Relaxed point defects in HfSc2C2 (P-3m1)

Each is one defect in a periodic cell, named by the atoms that it adds and removes. Nearby atoms may have rearranged, and its site needn't be the most stable one. Unless it was free, the lattice is the bulk crystal's, which may come from another functional.

One interstitial He atom (C24HeHf12Sc24, net moment 3.2 μB), relaxed in r2SCAN with the lattice free:
61
Lattice="-3.3144 -5.7406 8.2812 -6.6287 0 -8.2812 3.3144 -5.7406 -8.2812" pbc="T T T"
He -3.314 -5.741 -13.069
Sc -3.315 -7.718 -10.814
Sc -5.027 -4.752 -10.814
Sc -1.602 -4.752 -10.814
C -4.965 -6.694 -9.682
C -1.664 -6.694 -9.682
C -3.314 -3.834 -9.682
Hf -4.972 -8.613 -8.305
Hf -3.314 -5.741 -8.316
Hf 0.002 -5.74 -8.305
Hf -4.973 -2.869 -8.305
C -4.975 -10.526 -6.929
C -3.317 -7.656 -6.937
C -0.013 -7.661 -6.949
C -6.628 -7.639 -6.949
C -4.972 -4.781 -6.937
C -1.654 -4.785 -6.937
C 1.66 -4.787 -6.929
C -6.628 -1.91 -6.929
C -3.302 -1.921 -6.949
Sc -3.318 -9.571 -5.754
Sc -6.629 -9.497 -5.8
Sc -4.964 -6.688 -5.759
Sc -1.669 -6.695 -5.759
Sc 1.596 -6.733 -5.8
Sc -6.63 -3.822 -5.754
Sc -3.31 -3.838 -5.759
Sc 0.005 -3.829 -5.754
Sc -4.91 -0.992 -5.8
Sc -1.646 -10.526 -2.572
Sc -6.628 -7.663 -2.578
Sc -3.31 -7.646 -2.576
Sc 0.007 -7.65 -2.578
Sc -8.293 -4.793 -2.572
Sc -4.967 -4.792 -2.576
Sc -1.666 -4.784 -2.576
Sc -3.322 -1.91 -2.578
Sc -0.004 -1.903 -2.572
C -3.304 -9.563 -1.383
C 0.003 -9.565 -1.394
C -8.285 -6.701 -1.394
C -4.97 -6.7 -1.395
C -1.656 -6.695 -1.395
C -6.63 -3.839 -1.383
C -3.317 -3.827 -1.395
C -0.009 -3.82 -1.383
C -1.661 -0.956 -1.394
Hf -4.963 -8.607 -0.019
Hf -1.655 -8.603 -0.03
Hf -6.623 -5.746 -0.03
Hf -3.314 -5.741 -0.026
Hf -0.008 -5.735 -0.019
Hf -4.972 -2.879 -0.019
Hf -1.665 -2.873 -0.03
C -3.312 -7.654 1.344
C -4.973 -4.786 1.344
C -1.658 -4.782 1.344
Sc -4.961 -6.696 2.526
Sc -1.663 -6.689 2.526
Sc -3.318 -3.837 2.526
Hf -3.314 -5.741 8.267
